Relaxed structures: amorphous SiO2/HfO2 with an oxide layer of 75% Ag and 25% Ba

Each slab has the added oxide between SiO2 below and HfO2 above. Learned potentials melted, quenched and relaxed it. DFT then relaxed only its middle, for up to 12 steps.

A slab (Ag6Ba2Hf24O101Si24), relaxed in r2SCAN:
157
Lattice="10.5 0 0 0 10.5 0 0 0 29" pbc="T T F"
O 4.413 2.258 5.31
O 3.94 5.146 5.36
O 2.058 3.404 5.499
O 4.41 7.723 5.614
O 5.436 10.142 5.701
O 2.868 0.084 5.77
Si 3.628 3.621 5.844
O 1.858 6.798 5.769
O 9.622 7.086 5.818
O 0.536 1.276 6.007
O 7.02 7.79 5.976
Si 4.308 0.776 6.058
Si 3.434 6.524 6.096
O 0.703 9.109 6.188
O 10.113 3.799 6.339
Si 5.616 8.594 6.265
Si 0.883 2.815 6.428
O 7.891 5.193 6.448
Si 0.564 7.515 6.446
Si 1.424 10.497 6.507
Si 8.194 6.815 6.569
Si 8.693 3.921 7.113
O 8.135 2.381 7.16
O 3.928 3.719 7.433
O 4.317 1.161 7.65
O 3.536 6.479 7.706
O 1.507 2.741 7.944
O 5.439 8.671 7.882
O 0.491 7.145 8.042
O 1.609 0.13 8.129
O 8.406 7.182 8.15
O 6.822 0.281 8.178
Si 7.302 1.797 8.444
Si 4.563 2.6 8.387
O 6.127 2.892 8.485
O 8.848 4.271 8.673
Si 1.221 1.483 8.931
Si 6.03 9.64 9.032
O 10.134 1.579 9.135
Si 9.74 7.282 9.088
Si 3.656 6.549 9.286
O 5.241 6.558 9.756
O 9.846 8.731 9.802
O 4.065 2.665 9.894
O 2.792 7.779 9.946
O 7.82 1.729 9.994
O 3.04 5.225 9.994
O 7.085 8.926 10.031
O 4.822 10.132 10.004
Si 8.806 4.69 10.211
O 9.678 6.09 10.238
O 1.854 1.572 10.416
Si 9.345 1.795 10.522
O 7.3 5.008 10.745
O 9.448 3.39 11.049
Si 3.151 2.234 11.149
Si 6.017 5.97 11.07
Si 9.984 9.339 11.312
O 9.802 0.482 11.392
Si 2.382 7.979 11.526
Si 3.26 5.106 11.606
Si 7.114 8.698 11.635
Si 4.554 10.146 11.617
O 0.924 8.7 11.788
O 4.87 5.198 11.931
O 3.968 1.107 11.977
O 2.793 3.593 11.992
O 6.589 7.205 11.954
O 8.657 8.817 12.134
O 3.533 8.98 12.098
O 2.5 6.46 12.199
O 6.045 9.796 12.27
O 0.556 2.24 13.99
Ba 9.479 4.277 14.149
Ag 10.479 0.346 14.487
Ag 6.579 10.087 14.643
O 3.189 1.001 14.913
Ag 5.363 4.292 14.861
Ag 8.65 8.389 15.378
Ag 5.112 1.67 15.523
Hf 1.9 2.392 15.55
O 7.36 3.796 15.492
O 0.121 9.065 15.521
O 3.389 3.805 15.627
Ag 8.068 1.709 15.705
O 0.505 4.105 15.842
O 6.66 8.523 16.114
Ba 3.515 9.405 16.624
O 1.527 0.68 17.128
O 8.782 0.379 17.392
O 5.437 2.91 17.425
O 5.449 5.446 17.445
O 8.859 5.548 17.447
O 5.618 0.182 17.499
O 9.013 3.04 17.512
Hf 0.118 9.703 17.48
O 1.933 3.025 17.574
O 2.046 5.543 17.596
Hf 7.19 4.09 17.659
Hf 3.697 4.163 17.703
Hf 0.205 4.305 17.794
Hf 7.255 9.502 17.851
O 1.412 8.383 18.069
O 9.148 8.431 18.131
O 3.903 7.81 18.611
Hf 5.366 1.515 19.025
Hf 1.946 1.565 19.049
Hf 8.759 6.72 19.039
Hf 2.137 6.848 19.04
O 6.918 7.904 19.017
Hf 8.967 1.686 19.074
Hf 5.381 6.628 19.064
O 7.166 2.7 19.188
O 3.699 2.763 19.211
O 0.2 2.839 19.336
O 0.15 0.226 19.425
O 0.144 5.797 19.423
O 3.591 0.28 19.464
O 3.715 5.401 19.549
O 7.188 5.373 19.479
O 7.217 0.192 19.554
O 1.912 1.38 21.164
O 5.413 1.378 21.162
O 8.914 1.378 21.162
O 1.912 6.631 21.172
O 5.412 6.629 21.166
O 8.917 6.627 21.169
O 1.915 4.105 21.364
O 5.413 4.104 21.363
O 8.916 4.102 21.362
O 1.915 9.353 21.361
O 5.415 9.352 21.359
O 8.919 9.351 21.362
Hf 0.166 10.467 21.648
Hf 3.665 10.467 21.647
Hf 7.167 10.465 21.646
Hf 0.165 5.218 21.656
Hf 3.664 5.219 21.655
Hf 7.166 5.216 21.653
Hf 5.414 2.628 22.748
Hf 8.915 2.628 22.748
Hf 1.914 2.631 22.75
Hf 1.915 7.883 22.754
Hf 5.416 7.881 22.751
Hf 8.917 7.881 22.753
O 0.162 1.335 23.121
O 3.667 1.336 23.118
O 7.165 1.337 23.116
O 0.163 6.585 23.13
O 3.67 6.587 23.127
O 7.162 6.588 23.121
O 0.165 3.776 23.178
O 3.664 3.777 23.178
O 7.165 3.777 23.176
O 0.167 9.027 23.177
O 3.664 9.029 23.174
O 7.167 9.029 23.173

A slab (Ag6Ba2Hf24O101Si24), relaxed in r2SCAN:
157
Lattice="10.5 0 0 0 10.5 0 0 0 29" pbc="T T F"
O 0.461 9.756 5.329
O 0.655 1.933 5.434
O 9.621 7.134 5.524
O 3.019 0.403 5.762
O 9.746 4.379 5.828
Si 1.363 0.512 5.938
Si 9.87 8.713 6.022
O 8.379 9.39 6.012
Si 10.28 2.947 6.419
O 5.738 10.232 6.441
Si 9.252 5.818 6.472
Si 4.124 10.233 6.819
O 7.651 5.815 6.877
O 3.642 8.702 6.88
O 8.962 2.128 6.957
O 4.944 6.432 6.955
Si 7.14 9.61 7.069
O 2.16 6.698 7.418
O 0.056 8.493 7.475
O 1.25 0.537 7.554
Si 3.674 7.267 7.59
O 0.745 3.134 7.734
Si 6.43 6.566 7.67
O 6.796 8.162 7.733
O 10.139 5.967 7.828
Si 0.728 7.141 8.071
O 7.773 0.113 8.183
O 4.055 0.388 8.312
Si 8.644 1.46 8.409
Si 0.999 1.764 8.591
O 7.618 2.589 8.996
O 6.143 5.999 9.191
O 3.961 7.389 9.185
O 10.028 1.368 9.271
O 2.285 1.966 9.503
O 4.97 2.461 9.468
Si 3.79 1.304 9.636
O 0.917 7.441 9.665
Si 6.433 2.595 10.087
Si 4.849 6.364 10.108
Ag 7.13 9.603 10.556
O 4.048 5.103 10.728
O 3.89 0.582 11.009
O 6.977 1.439 11.171
O 6.535 3.754 11.267
Si 1.187 7.624 11.26
O 5.392 7.184 11.355
O 1.675 9.12 11.677
O 2.192 6.474 11.755
Si 3.064 5.15 12.044
O 8.847 9.503 11.953
O 2.25 3.758 12.126
O 7.935 7.053 12.095
O 10.363 7.266 12.141
Ag 9.274 5.09 12.184
Ag 4.958 9.868 12.194
Si 7.07 2.614 12.363
O 1.569 1.208 12.618
Si 6.399 7.153 12.614
Si 9.064 8.125 12.708
Ag 9.439 0.985 12.751
O 8.529 3.056 12.88
Si 1.631 10.113 12.991
Si 2.079 2.62 13.322
O 6.128 8.553 13.307
O 6.128 2.07 13.518
O 3.729 5.402 13.513
O 6.256 5.866 13.583
O 0.294 9.794 13.849
O 3.544 2.304 13.945
O 2.881 9.819 14.003
O 8.983 8.023 14.348
O 1.064 3.187 14.42
Si 5.014 5.416 14.543
Si 4.99 2.387 14.646
Ag 8.85 4.01 14.794
O 5.281 3.921 15.073
Ag 10.26 1.704 15.393
O 1.648 8.119 15.607
Si 2.595 9.468 15.602
Hf 10.227 8.924 15.675
Ba 6.353 9.027 15.652
O 5.219 1.333 15.81
O 4.886 6.408 15.78
O 1.398 10.479 16.231
Ba 1.595 5.504 16.309
O 3.937 9.656 16.43
O 8.931 10.329 16.383
O 9.45 4.984 16.495
O 9.809 7.626 17.361
O 3.627 4.558 17.492
O 3.114 2.067 17.662
O 6.657 4.813 17.704
O 6.805 7.354 17.663
Hf 4.859 0.937 17.779
O 6.793 2.062 17.791
Hf 8.354 5.876 17.807
O 3.245 7.197 17.816
O 10.22 1.728 17.917
Hf 4.899 6.023 17.892
Hf 8.303 0.748 18.128
Hf 1.659 0.783 18.155
O 6.38 10.076 18.213
O 1.119 9.492 18.828
O 1.316 4.323 18.9
O 3.476 10.316 18.879
Hf 3.239 3.536 19.161
O 8.653 4.454 19.232
Hf 6.662 3.453 19.265
Hf 10.191 8.221 19.291
Hf 2.994 8.396 19.283
Hf 6.85 8.467 19.315
O 8.659 9.64 19.294
Hf 10.264 3.221 19.354
O 4.954 2.087 19.607
O 4.954 4.683 19.6
O 8.434 7.091 19.729
O 4.995 7.536 19.693
O 1.471 1.922 19.837
O 8.411 1.965 19.817
O 1.371 7.197 19.849
O 3.192 3.159 21.434
O 6.693 3.16 21.434
O 10.195 3.157 21.437
O 3.195 8.409 21.432
O 6.697 8.411 21.431
O 10.197 8.41 21.43
O 3.194 0.632 21.627
O 6.696 0.634 21.629
O 10.194 0.631 21.63
O 3.195 5.882 21.63
O 6.692 5.882 21.629
O 10.191 5.882 21.631
Hf 1.444 1.746 21.918
Hf 4.945 1.747 21.916
Hf 8.446 1.747 21.92
Hf 1.443 6.996 21.915
Hf 4.944 6.997 21.916
Hf 8.442 6.996 21.917
Hf 3.193 4.41 23.019
Hf 6.691 4.41 23.019
Hf 10.193 4.41 23.021
Hf 3.194 9.66 23.017
Hf 6.695 9.661 23.017
Hf 10.194 9.658 23.018
O 1.445 0.305 23.444
O 4.943 0.306 23.441
O 8.443 0.307 23.446
O 1.444 3.114 23.391
O 4.943 3.114 23.389
O 8.445 3.115 23.392
O 1.443 5.555 23.442
O 4.943 5.556 23.443
O 8.44 5.556 23.445
O 1.443 8.364 23.386
O 4.946 8.366 23.387
O 8.444 8.365 23.388

A slab (Ag6Ba2Hf24O101Si24), relaxed in r2SCAN:
157
Lattice="10.5 0 0 0 10.5 0 0 0 29" pbc="T T F"
O 3.448 8.718 5.252
O 0.634 7.739 5.407
O 6.03 9.548 5.382
O 8.596 8.468 5.741
O 4.009 0.845 5.849
O 7.993 0.663 6.014
Si 2.166 7.961 5.978
Si 4.506 9.771 5.964
O 9.42 3.087 6.132
O 9.349 5.873 6.224
O 2.666 6.396 6.204
Si 7.485 9.611 6.155
O 3.148 3.468 6.316
Si 9.773 7.464 6.297
O 10.472 0.589 6.398
Si 9.185 1.55 6.692
Si 3.411 1.947 6.911
Si 9.834 4.478 6.937
Si 2.521 4.906 6.912
O 0.948 4.583 7.086
O 1.863 9.152 7.093
Si 1.078 0.036 7.454
O 2.069 1.305 7.569
O 4.611 9.432 7.561
O 7.209 9.273 7.718
O 10.144 7.732 7.873
O 4.399 2.02 8.209
O 8.902 1.745 8.292
O 3.348 5.159 8.27
O 9.188 4.302 8.426
Si 5.838 8.989 8.516
O 0.243 10.16 8.794
O 5.655 7.423 8.904
Si 10.489 8.608 9.21
Si 9.029 2.981 9.362
Si 4.197 1.952 9.814
Si 3.636 4.855 9.828
O 7.77 6.152 9.877
Si 6.191 6.441 10.022
O 1.331 8.096 9.965
O 5.758 9.669 9.991
O 3.429 3.319 10.214
O 5.193 5.229 10.169
O 9.167 8.427 10.172
O 10.317 2.804 10.335
O 7.741 3.189 10.279
O 3.229 0.791 10.403
O 5.6 1.834 10.527
O 2.657 5.661 10.787
Si 8.436 7.216 10.921
O 3.816 8.244 11.15
O 6.428 7.539 11.319
Si 5.313 8.867 11.341
Si 6.786 2.489 11.415
Si 2.173 8.312 11.354
Si 2.542 0.755 11.884
Si 0.291 2.98 11.884
O 1.843 9.795 11.925
O 7.572 1.267 12.109
O 1.565 2.003 12.12
O 0.716 4.532 12.158
O 9.107 6.59 12.171
Si 1.956 5.588 12.271
O 1.615 7.197 12.402
O 6.221 3.527 12.477
O 5.516 9.632 12.715
O 9.655 10.367 12.82
O 9.649 2.593 12.963
Ag 7.762 5.051 13.029
O 3.672 0.92 13.064
Si 8.802 1.141 13.186
O 2.882 5.144 13.49
Ag 8.615 8.149 13.659
Si 4.518 10.226 13.913
Ag 0.511 9.309 14.158
Ba 4.472 3.283 14.322
O 3.453 9.099 14.256
O 8.234 1.169 14.713
Ag 3.636 6.761 14.682
O 6.601 5.152 14.972
O 5.293 0.475 15.124
O 7.159 8.701 15.141
O 10.129 7.714 15.457
Hf 6.776 6.861 15.909
Ag 2.384 9.348 16.02
Hf 7.291 10.489 16.044
Ba 10.091 4.655 16.139
O 4.924 7.656 16.144
Ag 7.014 3.473 16.185
O 4.558 3.012 17.201
O 8.324 6.606 17.153
O 0.954 3.075 17.266
Hf 9.994 8.056 17.343
O 6.891 1.724 17.363
O 8.597 9.692 17.352
O 0.92 9.535 17.498
O 0.611 6.37 17.634
O 6.074 9.783 17.714
O 6.005 6.12 17.785
Hf 4.735 1.016 18.009
Hf 4.79 8.023 18.09
Hf 4.54 4.651 18.324
O 3.482 6.546 18.409
O 3.64 9.587 18.397
O 2.937 1.358 18.767
O 8.32 4.28 18.776
Hf 1.456 2.782 19.07
Hf 7.576 6.107 19.138
Hf 7.611 9.582 19.229
Hf 1.79 9.978 19.22
Hf 7.43 2.509 19.283
O 2.908 4.278 19.267
Hf 1.659 6.096 19.259
O 8.689 7.874 19.297
O 8.404 0.886 19.566
O 0.608 0.997 19.743
O 5.71 1.218 19.675
O 5.897 4.359 19.703
O 1.02 8.042 19.716
O 6.067 7.976 19.67
O 0.479 4.514 19.778
O 1.858 2.738 21.369
O 7.108 2.728 21.37
O 1.86 6.226 21.364
O 7.109 6.23 21.367
O 1.86 9.729 21.368
O 7.11 9.724 21.369
O 4.583 2.728 21.563
O 9.831 2.732 21.56
O 4.585 6.227 21.56
O 9.834 6.23 21.557
O 4.584 9.727 21.56
O 9.836 9.733 21.562
Hf 0.451 7.979 21.848
Hf 0.448 0.983 21.853
Hf 5.699 0.977 21.854
Hf 0.451 4.481 21.85
Hf 5.699 4.479 21.852
Hf 5.702 7.977 21.853
Hf 3.115 6.227 22.948
Hf 3.114 2.729 22.951
Hf 8.365 2.73 22.953
Hf 8.368 6.228 22.95
Hf 3.116 9.726 22.951
Hf 8.366 9.727 22.952
O 1.822 0.985 23.322
O 7.071 0.978 23.323
O 1.823 4.485 23.326
O 7.074 4.482 23.323
O 1.824 7.978 23.32
O 7.074 7.979 23.326
O 4.262 0.976 23.376
O 9.512 0.981 23.378
O 4.264 4.478 23.377
O 9.515 4.48 23.376
O 4.264 7.977 23.377
O 9.516 7.978 23.373

A slab (Ag6Ba2Hf24O101Si24), relaxed in r2SCAN:
157
Lattice="10.5 0 0 0 10.5 0 0 0 29" pbc="T T F"
O 6.463 9.793 5.412
O 0.962 0.732 5.466
O 8.982 10.395 5.473
O 8.366 7.775 5.65
O 3.79 0.089 5.694
O 9.45 2.54 5.714
O 7.145 3.904 5.793
O 9.337 5.275 6.023
Si 7.912 9.303 5.991
Si 9.97 1.032 6.073
O 4.889 5.607 6.096
O 4.597 8.189 6.14
Si 2.286 0.317 6.33
O 4.737 3.018 6.336
Si 5.062 9.721 6.25
Si 8.681 3.822 6.361
Si 5.747 4.28 6.528
Si 9.066 6.73 6.705
Si 4.341 6.861 7.001
O 0.046 7.358 7.035
O 1.889 9.407 7.041
O 2.49 1.681 7.203
O 2.732 6.909 7.346
Si 3.699 2.698 7.526
Si 1.471 7.931 7.599
O 7.829 9.237 7.625
O 9.979 0.842 7.689
O 5.452 10.163 7.789
O 8.748 3.639 7.981
O 8.011 6.479 7.965
O 3.157 4.156 8.066
O 6.177 4.528 8.079
O 5.326 6.929 8.311
O 4.516 2.015 8.745
O 0.675 4.201 8.705
Si 6.609 5.971 8.685
Si 6.807 9.943 8.679
O 7.64 0.801 9.065
Si 9.271 0.757 9.133
Si 9.752 3.623 9.233
O 1.226 8.184 9.194
Si 2.154 4.256 9.322
O 9.758 9.893 9.827
O 9.767 2.125 9.897
O 6.513 9.13 10.032
O 2.516 2.919 10.205
O 2.335 5.602 10.208
Si 4.065 2.365 10.267
O 6.787 5.903 10.267
O 9.327 4.655 10.372
Si 0.18 8.642 10.362
O 9.731 7.308 10.644
O 4.934 3.534 11.012
O 4.23 1.096 11.208
Si 9.658 5.869 11.378
O 0.806 9.153 11.729
Si 6.694 9.199 11.669
Si 2.139 5.806 11.82
Si 6.897 6.161 11.848
O 0.554 5.567 12.169
O 6.77 7.687 12.238
O 7.884 10.087 12.166
O 5.224 9.558 12.32
Si 4.578 4.235 12.427
O 8.383 5.758 12.39
O 2.982 4.558 12.471
O 5.686 5.398 12.615
O 2.794 6.998 12.599
Si 4.627 0.507 12.662
Ba 9.951 0.262 13.125
Ag 2.653 8.943 13.078
O 3.21 0.443 13.467
O 5.816 1.242 13.498
O 4.562 3.366 13.781
Si 5.702 2.474 14.555
Ag 4.495 7.552 14.639
Ag 9.404 7.652 14.73
O 7.011 3.361 14.777
Ba 2.466 4.768 15.245
Ag 3.225 0.288 15.545
O 10.222 9.519 15.482
O 8.79 5.769 15.561
O 5.04 5.675 15.691
Ag 1.891 8.372 15.678
O 5.04 1.987 15.931
Hf 7.049 5.011 15.97
O 0.898 6.46 16.125
Ag 4.735 9.202 17.226
Hf 10.015 5.8 17.327
O 6.71 6.717 17.276
O 0.664 3.949 17.38
O 8.539 4.057 17.449
Hf 9.921 9.625 17.445
O 8.602 0.732 17.529
O 0.667 0.838 17.513
O 3.468 7.367 17.507
O 3.448 0.765 17.581
O 5.977 4.112 17.582
O 3.432 4.167 17.612
O 9.19 7.693 17.682
Hf 4.62 2.465 17.875
Hf 4.827 5.881 17.899
Hf 9.98 2.403 18.019
O 1.046 9.146 18.591
O 6.423 9.278 18.655
O 0.975 6.003 18.931
O 6.185 2.066 19.02
Hf 7.563 7.522 18.981
Hf 7.402 0.433 19.134
Hf 2.103 0.55 19.065
Hf 1.993 4.187 19.099
Hf 2.273 7.617 19.124
Hf 7.359 4.167 19.154
O 0.906 2.419 19.438
O 8.731 5.75 19.468
O 6.153 5.879 19.488
O 3.421 2.377 19.552
O 8.691 2.432 19.589
O 3.458 5.817 19.592
O 3.329 9.388 19.628
O 8.81 9.425 19.56
O 2.299 0.605 21.224
O 7.552 0.611 21.209
O 2.3 4.094 21.23
O 7.552 4.106 21.21
O 2.302 7.593 21.223
O 7.554 7.604 21.207
O 4.822 0.607 21.407
O 10.077 0.607 21.419
O 4.824 4.104 21.413
O 10.077 4.105 21.422
O 4.826 7.603 21.403
O 10.08 7.607 21.414
Hf 3.704 2.354 21.709
Hf 8.961 2.357 21.701
Hf 3.707 5.853 21.708
Hf 8.963 5.857 21.697
Hf 3.709 9.353 21.701
Hf 8.964 9.356 21.698
Hf 1.044 0.603 22.81
Hf 6.293 0.607 22.792
Hf 1.042 4.101 22.814
Hf 6.296 4.107 22.794
Hf 1.044 7.602 22.808
Hf 6.295 7.606 22.789
O 2.335 2.347 23.188
O 5.144 2.356 23.229
O 7.583 2.36 23.166
O 10.392 2.354 23.238
O 2.335 5.851 23.183
O 5.144 5.86 23.229
O 7.584 5.86 23.161
O 10.392 5.857 23.235
O 2.336 9.348 23.171
O 5.144 9.356 23.222
O 7.583 9.357 23.159
O 10.393 9.354 23.236

A slab (Ag6Ba2Hf24O101Si24), relaxed in r2SCAN:
157
Lattice="10.5 0 0 0 10.5 0 0 0 29" pbc="T T F"
O 3.967 4.629 5.295
O 3.258 1.998 5.53
O 1.226 3.705 5.586
O 4.621 7.228 5.627
Si 2.859 3.557 5.889
O 6.643 5.344 5.957
Si 5.016 5.669 6.041
O 9.304 4.615 6.338
O 6.356 9.007 6.292
O 3.869 9.921 6.346
O 9.648 1.973 6.358
O 8.404 7.239 6.395
O 8.76 9.915 6.519
Si 10.417 3.417 6.568
Si 4.815 8.59 6.561
Si 8.084 5.656 6.722
Si 3.644 0.997 6.776
Si 7.81 8.662 6.924
Si 8.967 0.831 7.307
O 5.014 1.647 7.365
O 2.965 3.715 7.501
O 4.716 5.544 7.619
O 2.458 1.23 7.919
O 7.546 1.38 7.865
O 0.539 3.223 8.087
O 4.599 8.04 8.091
O 2.336 6.853 8.275
O 8.011 5.58 8.351
Si 6.07 1.26 8.512
Si 2.073 2.758 8.453
Si 3.93 6.607 8.517
O 9.85 0.458 8.601
O 7.625 8.585 8.557
O 5.637 10.237 8.88
O 10.43 6.488 9.075
O 0.984 8.976 9.166
Si 1.222 7.399 9.333
Si 6.303 8.901 9.368
Si 9.186 5.63 9.629
O 5.928 2.252 9.75
Si 10.358 9.984 9.8
O 2.048 3.052 10.007
O 4.057 6.233 10.076
O 10.068 4.418 10.379
O 9.211 9.089 10.579
O 8.396 6.519 10.7
O 0.555 0.501 10.788
O 1.802 7.261 10.828
O 6.563 8.433 10.842
Si 0.995 3.816 11.031
Si 8.224 8.004 11.344
Si 5.965 2.722 11.388
Si 2.991 6.262 11.379
O 2.077 4.904 11.655
O 7.444 2.066 11.813
O 5.924 4.249 11.805
O 4.746 1.875 12.065
O 0.64 2.716 12.153
Si 0.479 1.075 12.308
Ag 4.87 10.249 12.426
O 3.714 6.89 12.64
O 9.492 0.801 12.881
O 8.154 7.91 12.889
Ag 2.489 8.837 12.945
O 1.607 0.328 13.138
Si 7.951 1.254 13.096
O 6.966 10.498 13.379
Ba 6.217 6.204 13.774
Ag 2.155 4.05 14.009
Ag 4.824 2.759 14.095
Ag 10.014 8.588 14.133
O 0.246 5.347 14.251
O 7.893 2.08 14.502
Ag 1.575 6.873 14.688
Ba 2.853 0.541 15.38
Hf 6.692 10.168 15.412
O 8.761 4.305 15.492
O 2.171 8.572 15.544
O 5.575 8.577 15.522
Si 7.647 3.196 15.642
Si 9.938 5.431 15.648
O 1.893 2.867 15.731
O 6.168 3.875 15.662
O 8.615 9.553 15.659
O 9.128 6.82 15.848
O 5.609 1.284 15.996
O 0.352 5.082 16.987
O 7.823 2.526 17.16
Hf 8.748 8.344 17.221
O 0.934 10.322 17.166
Hf 5.232 2.888 17.425
O 6.885 9.719 17.429
O 3.628 7.082 17.506
O 7.069 7.131 17.544
O 3.771 9.659 17.478
O 3.485 1.802 17.617
O 3.713 4.279 17.551
Hf 1.974 8.514 17.557
Hf 1.889 3.173 17.651
Hf 5.296 8.294 17.713
O 0.126 7.691 17.774
O 10.413 2.357 17.891
Si 8.959 2.912 18.316
O 6.074 4.277 18.61
O 8.912 4.462 18.778
O 9 9.849 18.819
Hf 0.311 0.407 18.916
Hf 0.167 5.96 18.907
Hf 3.518 5.73 18.979
Hf 7.085 0.222 19.142
Hf 3.626 0.378 19.074
O 1.741 4.599 19.133
Hf 7.171 5.799 19.069
O 5.549 1.672 19.19
O 1.936 7.037 19.443
O 5.402 9.581 19.423
O 1.938 9.706 19.36
O 1.89 1.778 19.486
O 8.588 1.86 19.504
O 5.348 6.851 19.464
O 8.892 6.933 19.52
O 0.134 0.593 21.152
O 3.639 0.593 21.157
O 7.136 0.595 21.155
O 0.137 5.842 21.153
O 3.638 5.843 21.155
O 7.132 5.844 21.157
O 0.138 3.118 21.348
O 3.64 3.12 21.348
O 7.133 3.121 21.349
O 0.137 8.37 21.348
O 3.639 8.37 21.349
O 7.135 8.371 21.347
Hf 1.889 2.004 21.635
Hf 5.386 2.003 21.64
Hf 8.886 2.004 21.637
Hf 1.887 7.255 21.634
Hf 5.387 7.253 21.638
Hf 8.886 7.255 21.637
Hf 0.138 4.59 22.736
Hf 3.639 4.59 22.739
Hf 7.136 4.589 22.741
Hf 0.138 9.842 22.737
Hf 3.639 9.839 22.739
Hf 7.137 9.84 22.739
O 1.883 0.635 23.109
O 5.391 0.634 23.115
O 8.889 0.634 23.112
O 1.884 5.884 23.106
O 5.387 5.883 23.113
O 8.889 5.881 23.107
O 1.89 3.442 23.163
O 5.385 3.439 23.17
O 8.886 3.44 23.163
O 1.889 8.694 23.161
O 5.388 8.691 23.166
O 8.886 8.692 23.163

A slab (Ag6Ba2Hf24O101Si24), relaxed in r2SCAN:
157
Lattice="10.5 0 0 0 10.5 0 0 0 29" pbc="T T F"
O 2.502 4.258 5.205
O 5.231 5.897 5.427
O 10.445 3.09 5.623
Si 3.899 4.96 5.854
O 7.493 2.953 6.049
O 7.966 6.501 6.084
Si 1.437 3.488 6.218
O 4.702 3.563 6.182
Si 9.06 3.06 6.564
Si 6.396 6.218 6.571
O 0.376 6.528 6.596
O 3.147 6.063 6.827
O 2.119 2.193 6.882
Si 6.14 3.351 6.931
Si 9.309 6.097 6.966
O 9.16 4.525 7.208
O 5.918 7.503 7.427
O 6.425 4.864 7.508
Si 1.668 5.991 7.517
O 9.197 1.808 7.597
O 1.319 4.409 7.578
O 5.834 2.175 8.001
O 3.481 0.656 8.247
O 5.696 10.062 8.165
Si 2.323 1.757 8.434
O 9.209 6.753 8.415
Si 6.169 8.598 8.586
Si 5.029 0.92 8.665
O 7.749 8.847 8.777
O 0.892 1.212 8.956
O 1.892 6.64 8.997
Si 9.854 1.72 9.079
Si 8.456 7.597 9.557
O 9.299 0.365 9.825
O 2.954 2.587 9.761
O 1.074 9.088 9.829
O 4.254 5.671 9.905
O 5.333 8.23 9.875
O 9.76 2.96 10.071
O 5.057 1.185 10.306
Si 1.666 7.613 10.279
O 7.426 6.812 10.524
Si 10.208 9.675 10.488
Si 4.491 7.041 10.612
O 9.346 8.338 10.643
O 3.127 7.931 10.943
Si 3.912 2.147 11.046
Ag 2.57 4.843 10.954
O 0.867 6.737 11.339
Si 10.117 3.274 11.649
O 4.749 3.312 11.826
O 9.053 4.454 11.908
O 1.116 3.603 12.006
O 5.29 6.921 12.039
Si 6.855 7.345 11.997
O 10.443 10.072 12.014
O 3.188 1.319 12.237
Ba 6.954 0.799 12.598
O 9.67 1.967 12.595
O 7.053 8.837 12.553
O 7.659 6.417 13.058
Ag 0.161 7.329 13.125
Si 10.333 0.602 13.239
O 6.91 3.894 13.217
Si 8.159 4.901 13.153
Ag 2.926 8.038 13.261
Si 5.304 3.585 13.369
O 1.302 0.51 13.841
Si 2.881 0.981 13.83
Ag 1.711 4.718 13.776
O 4.543 4.855 14.023
O 5.318 2.177 14.133
O 3.722 10.166 14.289
O 9.328 0.076 14.391
O 9.147 4.952 14.437
Ag 6.984 8.458 14.801
O 2.708 2.179 14.925
O 9.614 7.704 14.918
O 4.338 7.428 14.968
Si 4.196 5.837 15.311
Si 9.161 6.206 15.496
O 2.62 5.506 15.656
Hf 10.006 9.451 15.996
O 7.686 6.37 16.079
Hf 4.418 9.27 16.098
Ag 5.58 2.711 16.346
O 5.159 5.43 16.53
O 10.344 5.862 16.487
O 0.886 0.162 16.789
O 3.904 0.554 16.91
Hf 2.317 1.769 16.859
O 6.232 8.975 16.891
Hf 1.438 5.194 17.345
O 8.743 9.857 17.309
O 0.899 3.271 17.369
O 3.5 8.403 17.526
O 3.578 3.229 17.713
O 7.244 3.77 17.822
Hf 6.743 5.68 17.754
O 0.24 8.288 17.853
O 2.797 5.996 18.661
O 8.049 7.068 18.651
Hf 7.281 9.233 18.667
Hf 0.315 10.252 18.84
O 6.845 0.663 18.914
O 1.673 1.25 18.954
O 9.571 1.367 19.049
O 0.234 5.377 18.997
O 5.276 6.051 19.149
Hf 3.977 4.388 19.253
Hf 9.953 7.169 19.273
Hf 3.758 7.694 19.318
Hf 7.531 2.474 19.363
Hf 0.37 2.959 19.376
Ba 4.243 0.792 19.476
O 5.49 8.861 19.752
O 5.631 3.325 19.896
O 2.147 8.937 19.888
O 9.209 9.11 19.86
O 2.201 3.706 19.975
O 9.054 3.661 19.97
O 0.358 2.296 21.547
O 3.855 2.296 21.548
O 7.358 2.298 21.547
O 0.359 7.546 21.549
O 7.361 7.547 21.549
O 3.857 7.546 21.55
O 0.364 4.823 21.744
O 3.862 4.822 21.744
O 7.363 4.825 21.741
O 0.362 10.072 21.743
O 3.861 10.072 21.744
O 7.362 10.073 21.741
Hf 2.112 3.708 22.033
Hf 5.612 3.709 22.031
Hf 9.112 3.71 22.031
Hf 2.111 8.958 22.035
Hf 5.612 8.96 22.033
Hf 9.111 8.959 22.034
Hf 0.362 1.045 23.131
Hf 3.862 1.045 23.132
Hf 7.363 1.046 23.13
Hf 0.364 6.294 23.134
Hf 3.864 6.293 23.134
Hf 7.364 6.294 23.133
O 2.108 2.338 23.506
O 5.609 2.339 23.503
O 9.109 2.339 23.503
O 2.109 7.588 23.509
O 5.61 7.589 23.505
O 9.112 7.589 23.507
O 2.115 5.146 23.559
O 5.615 5.147 23.557
O 9.113 5.148 23.557
O 2.113 10.397 23.558
O 5.614 10.398 23.556
O 9.112 10.397 23.557
